Relaxed surfaces of Li3Al2VO6 (C2/m)

Miller indices refer to the conventional cell with roughly a = 5.0 Å, b = 8.7 Å, c = 5.1 Å, beta = 109.4°. A slab's termination, or an adsorbate's site, needn't be the most stable one. Unless it was free, the lattice is the bulk crystal's, which may come from another functional.

A (131) slab (8 Al, 12 Li, 24 O and 4 V atoms), relaxed in r2SCAN:
48
Lattice="6.441 0 0 2.6485 7.6816 0 0 0 20.878" pbc="T T F"
O 3.15 3.058 7.251
Li 3.958 5.121 7.35
O 8.275 5.769 7.276
Li 6.362 0.025 7.355
O 4.357 0.561 7.355
Li 5.101 2.48 7.399
V 1.404 3.879 7.376
O 4.78 7.136 7.412
Al 2.664 1.293 7.535
O 0.829 1.909 7.5
O 5.941 4.629 7.495
Al 6.576 6.456 7.54
Li 4.587 0.659 9.449
O 2.51 1.308 9.381
Al 0.69 1.939 9.405
O 5.357 2.65 9.44
Li 3.266 3.241 9.442
O 7.647 3.784 9.374
Al 5.866 4.487 9.404
Li 2.021 5.755 9.446
O 6.468 6.317 9.383
V 4.588 7.048 9.425
O 0.103 0.112 9.54
O 4.056 5.123 9.53
O 0.649 1.849 11.338
O 5.784 4.521 11.347
Li 2.606 1.303 11.429
Li 1.379 3.888 11.432
Li 6.575 6.402 11.435
O 4.484 6.993 11.439
Al 0.062 0.022 11.473
O 4.683 0.653 11.497
V 5.253 2.595 11.453
O 3.373 3.326 11.495
Al 3.975 5.156 11.474
O 2.195 5.858 11.504
Al 4.529 0.667 13.342
Al 3.266 3.187 13.338
O 6.364 0.053 13.379
O 3.9 5.014 13.383
O 2.836 1.4 13.524
Li 0.829 1.938 13.523
O 5.062 2.507 13.464
Li 5.882 4.529 13.528
V 1.997 5.763 13.502
Li 4.74 7.165 13.479
O 1.566 3.874 13.602
O 6.691 6.583 13.626

A (131) slab with CO added as an adsorbate (8 Al, 1 C, 12 Li, 25 O and 4 V atoms), relaxed in r2SCAN with the first 24 atoms held:
50
Lattice="6.441 0 0 2.6485 7.6816 0 0 0 20.878" pbc="T T F"
O 3.15 3.058 6.001
O 8.275 5.769 6.026
Li 6.362 0.025 6.105
O 4.357 0.561 6.105
Li 5.101 2.48 6.149
V 1.404 3.879 6.126
Li 3.958 5.121 6.1
O 0.829 1.909 6.25
O 5.941 4.629 6.245
O 4.78 7.136 6.162
Al 2.664 1.293 6.285
Al 6.576 6.456 6.29
O 2.51 1.308 8.131
O 7.647 3.784 8.124
O 6.468 6.317 8.133
Li 4.587 0.659 8.199
Al 0.69 1.939 8.155
O 5.357 2.65 8.19
Li 3.266 3.241 8.192
Al 5.866 4.487 8.154
Li 2.021 5.755 8.196
V 4.588 7.048 8.175
O 0.103 0.112 8.29
O 4.056 5.123 8.28
O 0.649 1.842 10.09
O 5.781 4.522 10.096
Al 0.055 0.005 10.218
O 4.687 0.657 10.242
Li 2.603 1.302 10.169
V 5.26 2.597 10.197
O 3.379 3.327 10.241
Li 1.389 3.933 10.188
Al 3.961 5.162 10.219
Li 6.604 6.385 10.196
O 4.482 6.994 10.187
O 2.189 5.855 10.277
O 6.374 0.051 12.13
Al 4.532 0.672 12.078
Al 3.275 3.188 12.074
O 3.911 5.024 12.132
Li 0.833 1.939 12.249
O 5.067 2.508 12.209
Li 5.91 4.546 12.239
Li 4.744 7.169 12.211
O 2.839 1.403 12.269
O 1.577 3.894 12.31
O 6.709 6.578 12.326
V 2.036 5.781 12.39
C 2.151 5.837 14.403
O 2.241 5.884 15.538

A (131) slab with H2O added as an adsorbate (8 Al, 2 H, 12 Li, 25 O and 4 V atoms), relaxed in r2SCAN with the first 24 atoms held:
51
Lattice="6.441 0 0 2.6485 7.6816 0 0 0 20.878" pbc="T T F"
O 3.15 3.058 6.001
O 8.275 5.769 6.026
Li 6.362 0.025 6.105
O 4.357 0.561 6.105
Li 5.101 2.48 6.149
V 1.404 3.879 6.126
Li 3.958 5.121 6.1
O 0.829 1.909 6.25
O 5.941 4.629 6.245
O 4.78 7.136 6.162
Al 2.664 1.293 6.285
Al 6.576 6.456 6.29
O 2.51 1.308 8.131
O 7.647 3.784 8.124
O 6.468 6.317 8.133
Li 4.587 0.659 8.199
Al 0.69 1.939 8.155
O 5.357 2.65 8.19
Li 3.266 3.241 8.192
Al 5.866 4.487 8.154
Li 2.021 5.755 8.196
V 4.588 7.048 8.175
O 0.103 0.112 8.29
O 4.056 5.123 8.28
O 0.646 1.846 10.088
O 5.784 4.521 10.098
Al 0.057 0.012 10.22
O 4.681 0.649 10.245
Li 2.603 1.3 10.174
V 5.253 2.593 10.198
O 3.371 3.325 10.242
Li 1.388 3.914 10.181
Al 3.965 5.159 10.22
Li 6.594 6.396 10.185
O 4.485 6.994 10.188
O 2.192 5.857 10.258
O 6.368 0.062 12.128
Al 4.527 0.669 12.085
Al 3.267 3.184 12.08
O 3.913 5.009 12.13
O 5.061 2.505 12.209
Li 5.893 4.541 12.212
Li 4.747 7.177 12.221
O 2.835 1.4 12.269
Li 0.831 1.937 12.251
V 2.05 5.789 12.319
O 1.574 3.861 12.38
O 6.686 6.597 12.404
H 8.02 4.691 14.415
H 7.356 6.075 14.439
O 8.222 5.638 14.489

A (131) slab with H2O added as an adsorbate (8 Al, 2 H, 12 Li, 25 O and 4 V atoms), relaxed in r2SCAN with the first 24 atoms held:
51
Lattice="6.441 0 0 2.6485 7.6816 0 0 0 20.878" pbc="T T F"
O 3.15 3.058 6.001
O 8.275 5.769 6.026
Li 6.362 0.025 6.105
O 4.357 0.561 6.105
Li 5.101 2.48 6.149
V 1.404 3.879 6.126
Li 3.958 5.121 6.1
O 0.829 1.909 6.25
O 5.941 4.629 6.245
O 4.78 7.136 6.162
Al 2.664 1.293 6.285
Al 6.576 6.456 6.29
O 2.51 1.308 8.131
O 7.647 3.784 8.124
O 6.468 6.317 8.133
Li 4.587 0.659 8.199
Al 0.69 1.939 8.155
O 5.357 2.65 8.19
Li 3.266 3.241 8.192
Al 5.866 4.487 8.154
Li 2.021 5.755 8.196
V 4.588 7.048 8.175
O 0.103 0.112 8.29
O 4.056 5.123 8.28
O 0.649 1.85 10.088
O 5.786 4.524 10.095
Al 0.065 0.02 10.209
O 4.679 0.645 10.237
Li 2.616 1.33 10.192
V 5.243 2.595 10.202
Li 1.397 3.883 10.193
Al 3.977 5.149 10.228
O 2.199 5.858 10.243
Li 6.571 6.402 10.163
O 4.487 6.995 10.182
O 3.375 3.324 10.298
O 6.368 0.053 12.114
Al 4.537 0.661 12.071
O 3.91 5.045 12.129
Li 0.803 1.94 12.187
O 5.098 2.489 12.199
Al 3.314 3.214 12.207
V 1.998 5.776 12.234
Li 4.737 7.138 12.211
O 2.849 1.383 12.301
Li 5.908 4.542 12.253
O 1.533 3.9 12.362
O 6.697 6.585 12.38
H 3.086 2.208 14.301
O 3.214 3.172 14.288
H 2.306 3.522 14.277

A (131) slab (8 Al, 12 Li, 24 O and 4 V atoms), relaxed in HSE06+D4 with the first 24 atoms held:
48
Lattice="6.441 0 0 2.6485 7.6816 0 0 0 20.878" pbc="T T F"
O 3.15 3.058 6.001
O 8.275 5.769 6.026
Li 6.362 0.025 6.105
O 4.357 0.561 6.105
Li 5.101 2.48 6.149
V 1.404 3.879 6.126
Li 3.958 5.121 6.1
O 0.829 1.909 6.25
O 5.941 4.629 6.245
O 4.78 7.136 6.162
Al 2.664 1.293 6.285
Al 6.576 6.456 6.29
O 2.51 1.308 8.131
O 7.647 3.784 8.124
O 6.468 6.317 8.133
Li 4.587 0.659 8.199
Al 0.69 1.939 8.155
O 5.357 2.65 8.19
Li 3.266 3.241 8.192
Al 5.866 4.487 8.154
Li 2.021 5.755 8.196
V 4.588 7.048 8.175
O 0.103 0.112 8.29
O 4.056 5.123 8.28
O 0.645 1.851 10.076
O 5.784 4.517 10.085
Al 0.062 0.024 10.202
O 4.686 0.66 10.213
Li 2.599 1.308 10.158
V 5.253 2.596 10.178
O 3.38 3.326 10.211
Li 1.387 3.886 10.152
Al 3.977 5.156 10.203
O 2.198 5.86 10.226
Li 6.576 6.402 10.16
O 4.484 6.993 10.168
Al 4.527 0.668 12.046
Al 3.262 3.185 12.042
O 6.359 0.049 12.098
O 3.893 5.013 12.103
O 2.836 1.4 12.227
Li 0.835 1.939 12.221
O 5.055 2.506 12.172
Li 5.875 4.53 12.231
V 1.998 5.764 12.202
Li 4.754 7.17 12.179
O 1.568 3.877 12.3
O 6.696 6.585 12.326

A (131) slab with CO added as an adsorbate (8 Al, 1 C, 12 Li, 25 O and 4 V atoms), relaxed in HSE06+D4 with the first 24 atoms held:
50
Lattice="6.441 0 0 2.6485 7.6816 0 0 0 20.878" pbc="T T F"
O 3.15 3.058 6.001
O 8.275 5.769 6.026
Li 6.362 0.025 6.105
O 4.357 0.561 6.105
Li 5.101 2.48 6.149
V 1.404 3.879 6.126
Li 3.958 5.121 6.1
O 0.829 1.909 6.25
O 5.941 4.629 6.245
O 4.78 7.136 6.162
Al 2.664 1.293 6.285
Al 6.576 6.456 6.29
O 2.51 1.308 8.131
O 7.647 3.784 8.124
O 6.468 6.317 8.133
Li 4.587 0.659 8.199
Al 0.69 1.939 8.155
O 5.357 2.65 8.19
Li 3.266 3.241 8.192
Al 5.866 4.487 8.154
Li 2.021 5.755 8.196
V 4.588 7.048 8.175
O 0.103 0.112 8.29
O 4.056 5.123 8.28
Li 2.593 1.311 10.144
O 0.645 1.845 10.077
O 5.78 4.518 10.084
Al 0.052 0.009 10.195
O 4.686 0.662 10.205
V 5.256 2.596 10.174
O 3.381 3.325 10.204
Li 1.392 3.926 10.162
Al 3.961 5.158 10.196
O 2.188 5.855 10.243
Li 6.606 6.383 10.17
O 4.479 6.993 10.165
Al 4.523 0.669 12.029
Al 3.265 3.183 12.026
O 6.364 0.05 12.095
O 3.903 5.017 12.098
Li 4.766 7.177 12.147
O 2.832 1.398 12.217
Li 0.841 1.939 12.188
O 5.052 2.502 12.168
Li 5.898 4.556 12.176
O 1.575 3.885 12.269
V 2.035 5.78 12.307
O 6.7 6.584 12.285
C 2.118 5.817 14.38
O 2.182 5.847 15.504
